Relaxed structures from a DFT study of the asymmetric 59° grain boundary (-9 3 4)/(7 -1 -16) in C11b WSi2

They can include metastable forms and reference structures, such as a clean host or a free molecule. Learned potentials proposed many of the starting structures, and made any amorphous part.

A form of the boundary (184 Si and 92 W atoms), relaxed in r2SCAN:
276
Lattice="10.1499 0 -0.0006 0.9919 11.9084 -0.0028 2.7991 5.4495 31.5335" pbc="T T T"
Si 4.548 9.242 0.045
W 1.52 3.942 0.166
Si 9.614 10.544 0.293
Si 6.587 5.217 0.395
W 4.544 11.825 0.486
Si 1.506 6.52 0.618
Si 8.628 1.191 0.722
W 6.579 7.789 0.829
Si 3.557 2.496 0.95
Si 1.497 9.071 1.053
W 8.625 3.77 1.158
Si 6.573 10.371 1.277
Si 3.548 5.046 1.395
W 1.499 11.65 1.489
Si 8.612 6.342 1.61
Si 5.585 1.021 1.737
W 3.535 7.619 1.833
Si 0.512 2.319 1.945
Si 8.602 8.887 2.062
W 5.575 3.604 2.164
Si 3.531 10.205 2.267
Si 10.654 4.872 2.386
W 8.603 11.478 2.506
Si 5.563 6.168 2.64
Si 2.553 0.851 2.709
W 10.63 7.445 2.826
Si 7.617 2.137 2.953
Si 5.562 8.711 3.052
W 2.544 3.425 3.154
Si 10.621 10.028 3.29
Si 7.607 4.711 3.401
W 5.555 11.297 3.453
Si 2.51 6.001 3.636
Si 9.635 0.696 3.718
W 7.597 7.259 3.824
Si 4.582 1.983 3.997
Si 2.508 8.557 4.023
W 9.668 3.25 4.146
Si 7.577 9.858 4.237
Si 4.572 4.536 4.432
W 2.494 11.148 4.45
Si 9.614 5.806 4.626
Si 1.548 1.795 4.938
W 4.522 7.083 4.857
Si 7.547 12.462 4.87
W 6.64 3.116 5.078
Si 9.605 8.365 5.109
Si 4.49 9.669 5.213
Si 1.578 4.33 5.374
W 9.637 10.984 5.474
Si 6.519 5.623 5.731
Si 4.63 12.286 5.705
W 1.483 6.951 5.797
Si 8.651 1.67 5.937
Si 6.507 8.208 6.035
W 3.53 2.939 6.14
Si 1.479 9.533 6.206
Si 8.602 4.089 6.392
W 6.481 10.725 6.355
Si 3.522 5.454 6.783
Si 11.645 12.14 6.764
W 8.53 6.665 6.858
Si 3.472 8.066 7.077
Si 8.418 9.428 7.06
W 10.697 2.737 7.194
Si 10.75 5.254 7.347
W 3.486 10.651 7.295
Si 5.845 2.957 7.425
Si 3.642 13.16 7.723
W 5.434 6.739 7.911
Si 10.045 10.918 8.109
Si 5.397 9.37 8.23
Si 6.8 12.313 8.214
Si 2.096 9.152 8.718
W 9.813 8.451 8.812
W 2.139 6.595 8.909
Si 7.256 5.179 8.982
Si 7.386 7.82 8.953
Si 2.048 3.995 9.13
W 4.617 4.518 9.127
Si 9.669 6.028 9.192
Si 9.626 3.253 9.426
Si 4.628 1.971 9.695
W 7.115 2.652 9.657
Si 3.055 13.182 9.934
W 10.721 12.65 9.955
Si 8.255 12.045 10.077
Si 5.665 11.315 10.192
W 3.167 10.703 10.362
Si 8.267 9.461 10.548
Si 10.802 10.116 10.47
W 5.789 8.773 10.647
Si 3.269 8.127 10.677
Si 5.707 6.228 10.896
Si 10.845 7.511 10.904
Si 3.17 5.571 11.026
W 8.268 6.86 11.062
W 10.771 4.923 11.226
Si 5.69 3.664 11.43
Si 8.205 4.302 11.376
W 3.141 3 11.52
Si 10.748 2.403 11.656
Si 9.247 13.63 11.81
W 6.71 12.993 11.973
Si 11.794 11.737 12.141
Si 4.192 12.336 12.056
W 9.239 11.082 12.292
Si 6.717 10.432 12.4
Si 4.199 9.77 12.485
W 11.816 9.133 12.647
Si 9.274 8.51 12.754
W 4.195 7.186 12.913
Si 6.716 7.833 12.852
Si 1.675 6.554 13.046
Si 9.265 5.892 13.186
Si 4.187 4.638 13.345
W 6.711 5.271 13.273
Si 1.645 3.981 13.458
W 9.269 3.351 13.6
Si 6.725 2.717 13.713
Si 5.169 13.975 13.796
W 2.646 13.345 13.932
Si 10.266 12.699 14.06
Si 7.717 12.045 14.175
W 5.194 11.405 14.293
Si 2.661 10.772 14.391
Si 10.274 10.112 14.497
W 7.737 9.477 14.621
Si 5.194 8.836 14.716
Si 2.668 8.175 14.812
W 10.282 7.537 14.942
Si 5.192 6.246 15.133
Si 7.741 6.9 15.051
W 2.665 5.604 15.256
Si 10.286 4.963 15.392
Si 7.732 4.322 15.471
W 5.194 3.682 15.593
Si 2.67 3.047 15.715
Si 11.269 14.304 15.82
W 8.745 13.668 15.942
Si 3.653 12.387 16.143
Si 6.207 13.028 16.064
W 11.275 11.747 16.279
Si 8.747 11.104 16.402
Si 6.198 10.45 16.484
W 3.657 9.813 16.593
Si 11.271 9.176 16.723
Si 8.745 8.515 16.819
W 6.202 7.874 16.914
Si 3.665 7.239 17.038
Si 11.278 6.579 17.144
W 8.745 5.946 17.242
Si 6.222 5.305 17.36
Si 3.673 4.651 17.475
W 11.294 4.005 17.603
Si 8.77 3.376 17.738
Si 7.214 14.633 17.822
W 4.67 13.999 17.935
Si 12.294 13.37 18.077
Si 9.752 12.712 18.19
Si 4.674 11.459 18.349
W 7.228 12.08 18.261
Si 12.264 10.796 18.489
W 9.744 10.164 18.622
Si 7.223 9.517 18.683
Si 4.665 8.84 18.781
W 2.124 8.218 18.888
Si 9.74 7.581 19.049
Si 7.222 6.918 19.135
W 4.7 6.269 19.242
Si 2.145 5.614 19.394
Si 9.747 5.014 19.479
W 7.229 4.357 19.562
Si 4.692 3.721 19.725
Si 3.191 14.947 19.878
W 10.799 14.351 20.015
Si 8.249 13.687 20.105
Si 5.734 13.049 20.159
W 3.168 12.427 20.309
W 5.671 10.49 20.473
Si 10.769 11.779 20.509
Si 3.094 9.839 20.631
Si 8.232 11.122 20.639
W 8.15 8.578 20.888
Si 10.671 9.223 20.858
Si 5.672 7.889 20.986
Si 3.137 7.235 21.064
W 10.772 6.648 21.173
Si 8.274 6.035 21.343
Si 5.684 5.306 21.458
Si 10.884 4.169 21.601
W 3.218 4.701 21.58
Si 9.311 15.38 21.84
W 6.824 14.699 21.878
Si 4.313 14.097 22.108
Si 4.27 11.322 22.343
W 9.322 12.833 22.408
Si 11.891 13.355 22.404
Si 6.553 9.531 22.582
W 11.8 10.755 22.626
Si 6.683 12.172 22.553
W 4.126 8.9 22.723
Si 11.843 8.198 22.816
Si 7.139 5.038 23.321
Si 8.542 7.98 23.304
Si 3.894 6.432 23.426
W 8.505 10.612 23.624
Si 10.297 4.191 23.812
Si 8.094 14.393 24.11
W 10.453 6.699 24.24
Si 3.189 12.096 24.188
W 3.242 14.613 24.341
Si 5.521 7.922 24.475
Si 10.467 9.285 24.458
W 5.409 10.686 24.677
Si 2.294 5.211 24.771
Si 10.417 11.897 24.752
Si 5.337 13.262 25.142
W 7.458 6.626 25.18
Si 12.46 7.817 25.329
W 10.409 14.411 25.395
Si 7.432 9.143 25.5
Si 5.288 15.68 25.597
W 12.456 10.399 25.738
Si 9.309 5.065 25.83
Si 7.42 11.727 25.804
W 4.302 6.367 26.061
Si 12.361 13.02 26.161
Si 9.449 7.682 26.322
Si 4.334 8.985 26.425
W 7.299 14.234 26.457
Si 12.391 15.556 26.597
Si 6.392 4.889 26.665
W 9.417 10.267 26.678
Si 4.325 11.544 26.909
W 11.445 6.202 27.085
Si 9.367 12.814 27.103
Si 6.362 7.492 27.298
W 4.271 14.1 27.389
Si 11.431 8.794 27.512
Si 9.357 15.368 27.538
W 6.342 10.091 27.711
Si 4.304 16.655 27.817
Si 11.429 11.35 27.899
W 8.384 6.054 28.082
Si 6.332 12.64 28.134
Si 3.318 7.322 28.245
W 11.395 13.926 28.381
Si 8.377 8.639 28.483
Si 6.322 15.214 28.582
W 3.309 9.905 28.709
Si 11.386 16.499 28.826
Si 8.376 11.182 28.895
W 5.336 5.872 29.029
Si 3.285 12.479 29.149
Si 10.408 7.146 29.268
W 8.364 13.747 29.371
Si 5.337 8.463 29.472
Si 13.427 15.031 29.59
W 10.404 9.731 29.702
Si 8.354 16.33 29.798
Si 5.327 11.008 29.924
W 12.44 5.701 30.046
Si 10.391 12.305 30.14
Si 7.366 6.979 30.258
W 5.314 13.58 30.377
Si 12.442 8.28 30.482
Si 10.382 14.854 30.585
W 7.36 9.561 30.706
Si 5.311 16.16 30.813
Si 12.433 10.83 30.917
W 9.395 5.525 31.049
Si 7.352 12.134 31.14
Si 4.325 6.806 31.242
W 12.419 13.409 31.369
Si 9.391 8.108 31.49

A form of the boundary (184 Si and 92 W atoms), relaxed in r2SCAN:
276
Lattice="10.1499 0 0.0089 0.9919 11.9084 -0.0058 2.7652 5.7418 31.5899" pbc="T T T"
Si 4.549 9.239 0.035
W 1.523 3.942 0.171
Si 9.612 10.544 0.293
Si 6.585 5.218 0.4
W 4.548 11.824 0.487
Si 1.512 6.518 0.609
Si 8.623 1.192 0.728
W 6.576 7.79 0.825
Si 3.559 2.498 0.954
Si 1.499 9.069 1.042
W 8.621 3.77 1.168
Si 6.577 10.369 1.271
Si 3.552 5.044 1.4
W 1.5 11.655 1.482
Si 8.608 6.341 1.615
Si 5.584 1.02 1.741
W 3.538 7.619 1.826
Si 0.51 2.327 1.948
Si 8.595 8.888 2.061
W 5.574 3.601 2.18
Si 3.537 10.203 2.249
Si 10.658 4.869 2.391
W 8.599 11.478 2.507
Si 5.563 6.165 2.649
Si 2.544 0.859 2.699
W 10.633 7.447 2.812
Si 7.608 2.14 2.976
Si 5.561 8.712 3.049
W 2.55 3.422 3.165
Si 10.618 10.031 3.259
Si 7.604 4.711 3.42
W 5.55 11.304 3.459
Si 2.518 5.987 3.638
Si 9.635 0.715 3.7
W 7.589 7.269 3.821
Si 4.602 1.991 3.997
Si 2.52 8.551 4.01
W 9.664 3.258 4.153
Si 7.556 9.872 4.254
W 2.484 11.146 4.425
Si 4.568 4.52 4.487
Si 9.612 5.794 4.623
W 4.527 7.093 4.855
Si 7.544 12.453 4.896
Si 1.547 1.841 4.98
Si 9.646 8.339 5.033
W 6.644 3.108 5.113
Si 4.513 9.666 5.223
Si 1.59 4.321 5.412
W 9.643 11.009 5.446
Si 4.496 12.273 5.559
Si 6.535 5.625 5.763
W 1.514 6.915 5.752
Si 8.626 1.696 5.962
Si 6.502 8.215 6.043
W 3.591 2.889 6.18
Si 1.459 9.53 6.168
Si 8.597 4.11 6.435
W 6.454 10.722 6.456
Si 1.493 12.159 6.569
Si 3.521 5.434 6.779
W 8.58 6.724 6.808
Si 8.519 9.367 6.913
Si 3.382 8.07 7.048
W 10.667 2.744 7.232
W 3.451 10.68 7.286
Si 10.739 5.289 7.368
Si 5.855 2.871 7.517
Si 5.247 12.704 7.764
W 5.399 6.772 7.879
Si 10.04 11.016 8.067
Si 5.194 9.267 8.216
Si 2.715 12.735 8.572
Si 1.985 9.219 8.711
Si 7.279 10.478 8.82
W 2.093 6.693 8.912
W 9.658 8.631 8.931
Si 7.215 5.248 9.002
Si 7.347 7.754 8.97
Si 2.051 4.009 9.144
W 4.593 4.614 9.205
Si 9.653 6.191 9.188
Si 9.639 3.366 9.476
W 7.132 2.836 9.72
Si 4.682 2.089 9.78
W 10.688 12.778 9.944
Si 8.277 12.239 10.068
W 3.12 10.807 10.347
Si 5.511 11.513 10.356
Si 10.769 10.259 10.5
W 5.793 8.941 10.639
Si 3.225 8.28 10.685
Si 8.3 9.51 10.776
Si 10.842 7.633 10.928
Si 3.155 5.72 11.035
Si 5.685 6.35 10.952
W 8.245 6.992 11.11
W 10.769 5.06 11.231
Si 8.207 4.436 11.41
Si 5.7 3.819 11.485
Si 10.846 2.5 11.591
W 3.198 3.189 11.592
Si 9.259 13.777 11.86
Si 4.077 12.576 12.007
W 6.708 13.118 11.974
Si 11.785 11.896 12.12
W 9.233 11.22 12.345
Si 6.706 10.584 12.449
Si 4.182 9.924 12.504
W 11.81 9.272 12.669
Si 9.295 8.615 12.844
W 4.196 7.338 12.925
Si 6.699 7.961 12.897
Si 1.675 6.69 13.071
Si 9.27 6.012 13.224
W 6.716 5.409 13.32
Si 4.178 4.774 13.368
Si 1.645 4.115 13.466
W 9.278 3.483 13.622
Si 6.723 2.853 13.751
Si 5.168 14.119 13.815
W 2.635 13.483 13.962
Si 10.272 12.841 14.086
Si 7.716 12.188 14.208
W 5.182 11.554 14.301
Si 2.648 10.924 14.399
Si 10.274 10.258 14.53
Si 5.184 8.984 14.738
W 7.727 9.615 14.651
Si 2.662 8.32 14.835
W 10.287 7.67 14.984
Si 7.745 7.03 15.092
Si 5.188 6.389 15.159
W 2.665 5.754 15.281
Si 10.294 5.095 15.424
Si 7.744 4.457 15.503
W 5.194 3.824 15.623
Si 2.669 3.19 15.735
Si 11.265 14.443 15.856
W 8.741 13.809 15.968
Si 6.191 13.175 16.088
Si 3.641 12.538 16.167
W 11.27 11.879 16.31
Si 8.747 11.244 16.431
Si 6.19 10.602 16.499
W 3.648 9.962 16.607
Si 11.273 9.312 16.756
W 6.207 8.017 16.94
Si 8.751 8.649 16.853
Si 3.66 7.375 17.061
Si 11.287 6.708 17.192
W 8.753 6.079 17.289
Si 6.219 5.444 17.383
Si 3.663 4.792 17.505
W 11.299 4.15 17.628
Si 8.766 3.514 17.776
Si 7.212 14.779 17.84
W 4.657 14.149 17.969
Si 12.289 13.518 18.124
Si 9.757 12.859 18.222
W 7.218 12.223 18.271
Si 4.664 11.621 18.367
Si 12.26 10.943 18.52
Si 4.639 9.018 18.746
Si 7.235 9.671 18.693
W 9.738 10.295 18.665
W 2.125 8.36 18.922
Si 7.229 7.049 19.141
Si 9.752 7.708 19.087
W 4.702 6.413 19.246
Si 2.15 5.736 19.47
W 7.226 4.514 19.616
Si 9.858 5.056 19.584
Si 4.676 3.856 19.73
W 10.737 14.443 19.998
Si 3.089 15.133 20
Si 8.235 13.814 20.105
Si 5.728 13.197 20.18
W 3.166 12.572 20.36
W 5.69 10.641 20.481
Si 8.25 11.282 20.639
Si 10.78 11.912 20.556
Si 3.093 10 20.662
Si 5.635 8.122 20.814
Si 10.71 9.352 20.905
W 8.142 8.691 20.952
Si 3.166 7.374 21.091
Si 8.424 6.12 21.234
W 10.815 6.826 21.244
Si 5.658 5.393 21.523
W 3.247 4.854 21.647
Si 9.253 15.543 21.811
W 6.803 14.797 21.871
Si 4.295 14.267 22.115
Si 4.281 11.441 22.403
W 9.341 13.019 22.385
Si 11.883 13.624 22.446
Si 6.588 9.879 22.621
Si 6.72 12.384 22.588
W 4.276 9.002 22.66
W 11.842 10.94 22.679
Si 6.656 7.154 22.771
Si 11.949 8.414 22.879
Si 11.219 4.898 23.019
Si 8.741 8.366 23.375
Si 3.895 6.616 23.524
W 8.536 10.86 23.711
Si 8.688 4.928 23.827
Si 8.08 14.761 24.074
Si 3.195 12.344 24.223
W 10.483 6.952 24.304
W 3.268 14.889 24.359
Si 10.553 9.563 24.543
Si 5.416 8.265 24.677
W 5.355 10.909 24.783
Si 10.414 12.199 24.812
Si 2.292 5.474 25.013
W 7.481 6.91 25.135
Si 5.338 13.523 25.156
Si 12.476 8.103 25.423
W 10.344 14.743 25.411
Si 7.432 9.418 25.548
Si 5.309 15.936 25.629
W 12.421 10.717 25.838
Si 7.4 12.008 25.828
Si 9.438 5.36 26.032
W 4.292 6.623 26.145
Si 12.345 13.312 26.179
Si 9.421 7.966 26.367
W 7.29 14.524 26.478
Si 4.289 9.293 26.558
Si 12.388 15.791 26.611
Si 6.391 5.179 26.695
W 9.408 10.539 26.736
Si 4.323 11.838 26.968
Si 9.367 13.112 27.103
W 11.45 6.487 27.166
Si 6.379 7.76 27.337
W 4.271 14.375 27.438
Si 11.415 9.081 27.581
Si 9.333 15.641 27.594
W 6.346 10.363 27.77
Si 4.3 16.917 27.89
Si 11.416 11.646 27.952
W 8.384 6.329 28.132
Si 6.331 12.922 28.17
Si 3.316 7.601 28.332
W 11.385 14.211 28.425
Si 8.373 8.92 28.542
Si 6.327 15.492 28.615
W 3.302 10.186 28.779
Si 8.372 11.467 28.942
Si 11.391 16.773 28.892
W 5.336 6.154 29.084
Si 3.277 12.763 29.199
Si 10.398 7.43 29.342
W 8.36 14.032 29.411
Si 5.339 8.745 29.529
Si 13.424 15.305 29.642
W 10.397 10.013 29.764
Si 8.351 16.612 29.85
Si 5.327 11.291 29.976
W 12.435 5.978 30.109
Si 10.383 12.588 30.191
Si 7.358 7.264 30.32
W 5.314 13.862 30.423
Si 12.436 8.564 30.549
Si 10.375 15.134 30.637
W 7.359 9.843 30.766
Si 5.311 16.441 30.863
Si 12.423 11.114 30.982
W 9.387 5.808 31.104
Si 7.349 12.415 31.19
Si 4.323 7.088 31.298
W 12.412 13.691 31.42
Si 9.386 8.394 31.556

A form of the boundary (194 Si and 97 W atoms), relaxed in r2SCAN:
291
Lattice="10.1499 0 0.0063 0.9919 11.9084 -0.0039 0.9111 2.2417 33.3143" pbc="T T T"
W 0 0 0
Si 8.11 6.606 0.11
Si 5.073 1.277 0.22
W 3.027 7.881 0.334
Si 10.137 2.581 0.466
Si 8.111 9.154 0.542
W 5.07 3.857 0.662
Si 3.017 10.462 0.794
Si 10.141 5.126 0.892
W 8.102 11.736 0.987
Si 5.067 6.433 1.112
Si 2.018 1.102 1.232
W 10.137 7.709 1.326
Si 7.108 2.411 1.441
Si 5.059 8.979 1.557
W 2.017 3.681 1.664
Si 10.135 10.286 1.767
Si 7.101 4.958 1.897
W 5.054 11.562 1.995
Si 2.012 6.258 2.13
Si 9.128 0.93 2.237
W 7.096 7.538 2.322
Si 4.058 2.242 2.436
Si 2.011 8.806 2.557
W 9.127 3.505 2.693
Si 7.096 10.103 2.756
Si 4.054 4.792 2.886
W 1.991 11.387 3.009
Si 9.14 6.075 3.101
Si 6.098 0.769 3.193
W 4.051 7.359 3.32
Si 0.985 2.05 3.474
W 6.086 3.348 3.641
Si 9.133 8.649 3.559
Si 4.013 9.935 3.777
Si 0.99 4.613 3.922
W 9.116 11.224 3.974
Si 6.099 5.924 4.139
Si 3.019 0.598 4.194
W 1.017 7.186 4.321
Si 8.114 1.883 4.5
W 3.011 3.171 4.617
Si 6.061 8.466 4.582
Si 0.956 9.75 4.821
W 6.05 11.04 4.923
Si 8.083 4.473 5.005
Si 3.042 5.742 5.151
W 8.146 7.066 5.226
Si 10.08 0.408 5.371
Si 5.063 1.716 5.37
Si 3.097 8.267 5.524
W 10.118 2.996 5.721
Si 8.048 9.609 5.745
Si 5.038 4.336 5.814
W 3.037 10.895 5.973
Si 10.136 5.592 6.102
Si 8.011 12.119 6.098
W 5.097 6.865 6.292
Si 1.964 1.583 6.423
W 6.978 2.833 6.628
Si 10.036 8.025 6.705
Si 5.157 9.451 6.847
Si 1.967 4.12 6.854
W 9.989 10.594 6.998
Si 5.063 12.077 7.042
W 2.014 6.683 7.332
W 4.078 2.723 7.468
Si 7.397 7.383 7.513
Si 2.114 9.165 7.479
Si 6.597 5.117 7.564
Si 9.139 2.963 8.055
Si 7.666 0.831 8.29
W 10.341 0.727 8.393
Si 3.399 4.965 8.591
Si 2.578 1.257 8.711
Si 6.301 11.251 8.847
Si 8.73 9.385 8.899
W 3.685 10.654 8.933
Si 6.127 2.902 9.03
W 6.195 8.762 9.133
Si 3.704 7.964 9.168
Si 1.136 10.219 9.195
W 8.84 6.861 9.534
Si 1.126 7.466 9.527
Si 6.195 6.034 9.682
W 1.2 4.969 9.927
Si 8.909 4.33 9.955
W 3.728 2.906 10.139
Si 1.164 2.445 10.239
Si 8.846 1.659 10.421
W 6.361 0.959 10.573
Si 4.809 12.283 10.648
Si 2.213 11.734 10.764
Si 7.338 10.353 10.929
W 9.826 11.057 10.936
Si 4.73 9.729 11.056
W 2.211 9.105 11.197
Si 7.3 7.825 11.338
Si 9.798 8.501 11.272
W 4.807 7.206 11.478
Si 2.312 6.52 11.554
Si 9.886 5.91 11.747
Si 4.819 4.621 11.825
W 7.37 5.286 11.838
Si 2.271 3.999 12.008
Si 7.309 2.733 12.223
W 9.852 3.327 12.167
Si 4.805 2.056 12.354
W 2.242 1.421 12.509
Si 10.85 12.682 12.635
Si 8.302 12.03 12.761
W 5.772 11.378 12.853
Si 3.245 10.742 12.965
Si 10.843 10.104 13.058
W 8.308 9.453 13.177
Si 5.785 8.803 13.264
Si 3.245 8.149 13.377
W 10.862 7.535 13.504
Si 8.319 6.888 13.605
Si 5.787 6.231 13.678
W 3.269 5.595 13.822
Si 0.735 4.96 13.936
Si 8.329 4.309 14.039
W 5.795 3.681 14.154
Si 3.273 3.039 14.258
Si 0.726 2.384 14.378
W 8.333 1.749 14.507
Si 5.797 1.113 14.612
Si 4.252 12.366 14.703
W 1.718 11.723 14.841
Si 6.787 10.427 15.049
Si 9.333 11.082 14.958
W 4.258 9.789 15.166
Si 1.725 9.153 15.281
Si 9.331 8.498 15.375
W 6.799 7.865 15.498
Si 4.271 7.225 15.605
Si 1.726 6.573 15.699
W 9.341 5.938 15.822
Si 6.806 5.304 15.934
Si 4.268 4.648 16.03
W 1.733 4.01 16.156
Si 9.347 3.372 16.274
Si 6.803 2.721 16.369
W 4.273 2.081 16.491
Si 1.741 1.439 16.607
Si 10.332 12.698 16.708
W 7.801 12.056 16.824
Si 5.271 11.417 16.945
Si 2.726 10.766 17.04
W 10.34 10.128 17.159
Si 7.806 9.49 17.284
Si 5.268 8.833 17.381
W 2.732 8.2 17.492
Si 10.348 7.564 17.616
Si 7.803 6.912 17.709
W 5.274 6.273 17.816
Si 2.742 5.64 17.94
Si 10.349 4.985 18.033
W 7.816 4.348 18.149
Si 5.286 3.71 18.266
Si 2.741 3.056 18.357
W 10.356 2.414 18.474
Si 7.822 1.772 18.611
Si 6.277 13.024 18.703
W 3.74 12.388 18.808
Si 11.348 11.754 18.936
Si 8.801 11.099 19.057
W 6.279 10.457 19.161
Si 3.745 9.829 19.276
Si 1.189 9.178 19.373
W 8.805 8.542 19.493
Si 6.286 7.906 19.637
Si 3.755 7.25 19.709
W 1.212 6.602 19.811
Si 8.828 5.989 19.938
W 3.766 4.685 20.137
Si 6.289 5.334 20.051
Si 1.231 4.033 20.257
Si 8.829 3.395 20.35
W 6.301 2.76 20.461
Si 3.772 2.107 20.554
Si 1.224 1.456 20.68
W 9.832 12.717 20.805
Si 7.268 12.082 20.96
W 2.222 10.811 21.148
Si 4.765 11.405 21.092
Si 9.802 10.139 21.306
W 4.703 8.852 21.477
Si 7.255 9.517 21.489
Si 2.187 8.227 21.567
W 7.266 6.932 21.837
Si 9.762 7.618 21.761
Si 2.276 5.637 22.043
Si 4.774 6.313 21.976
W 9.863 5.033 22.117
Si 7.344 4.409 22.258
W 2.247 3.081 22.378
Si 4.735 3.784 22.386
Si 9.86 2.403 22.55
Si 7.265 1.854 22.667
W 5.713 13.178 22.741
Si 3.227 12.478 22.894
Si 10.91 11.692 23.075
W 8.346 11.232 23.175
W 10.873 9.168 23.387
Si 3.165 9.808 23.36
Si 5.879 8.103 23.632
Si 10.947 6.672 23.787
W 3.234 7.277 23.78
Si 10.937 3.919 24.12
Si 8.369 6.174 24.146
W 5.879 5.375 24.182
Si 5.947 11.236 24.284
W 8.388 3.484 24.381
Si 3.344 4.753 24.416
Si 5.772 2.887 24.468
Si 9.495 12.881 24.603
Si 8.674 9.173 24.724
W 1.733 13.411 24.922
Si 4.408 13.307 25.025
Si 2.935 11.175 25.26
Si 9.96 4.973 25.836
Si 4.676 6.755 25.802
Si 5.477 9.021 25.75
W 7.996 11.414 25.846
W 10.06 7.455 25.982
Si 7.011 2.06 26.273
W 2.085 3.544 26.317
Si 6.916 4.686 26.467
Si 10.106 10.018 26.461
Si 2.038 6.112 26.609
W 5.095 11.304 26.687
Si 10.11 12.555 26.891
W 6.977 7.273 27.022
Si 4.063 2.019 27.216
Si 1.937 8.545 27.213
W 9.037 3.242 27.342
Si 7.036 9.801 27.501
Si 4.026 4.528 27.57
W 1.955 11.142 27.593
Si 8.977 5.87 27.791
Si 7.011 12.421 27.944
Si 1.993 13.729 27.943
W 3.927 7.071 28.089
Si 9.032 8.396 28.164
Si 3.991 9.665 28.31
W 6.024 3.098 28.392
Si 11.118 4.387 28.493
Si 6.012 5.672 28.733
W 9.063 10.967 28.698
Si 3.959 12.254 28.814
W 11.056 6.952 28.993
Si 9.055 13.54 29.121
Si 5.975 8.213 29.176
W 2.958 2.914 29.34
Si 11.083 9.524 29.392
Si 8.061 4.202 29.537
W 5.987 10.79 29.673
Si 2.941 5.489 29.755
Si 11.088 12.087 29.84
W 8.022 6.779 29.995
Si 5.975 13.369 30.121
Si 2.933 8.063 30.214
W 10.083 2.75 30.306
Si 8.02 9.346 30.429
Si 4.977 4.035 30.558
W 2.946 10.633 30.622
Si 10.063 5.331 30.758
Si 8.015 11.896 30.879
W 4.978 6.6 30.992
Si 2.946 13.208 31.078
Si 10.061 7.88 31.184
W 7.02 2.576 31.32
Si 4.972 9.179 31.418
Si 1.938 3.851 31.548
W 10.057 10.457 31.651
Si 7.015 5.159 31.757
Si 4.965 11.727 31.874
W 1.936 6.429 31.989
Si 10.056 13.036 32.082
Si 7.007 7.705 32.202
W 3.972 2.402 32.327
Si 1.933 9.011 32.423
Si 9.056 3.676 32.521
W 7.003 10.28 32.653
Si 3.963 4.984 32.773
Si 1.936 11.557 32.849
W 9.047 6.256 32.98
Si 7.001 12.861 33.095
Si 3.964 7.532 33.204
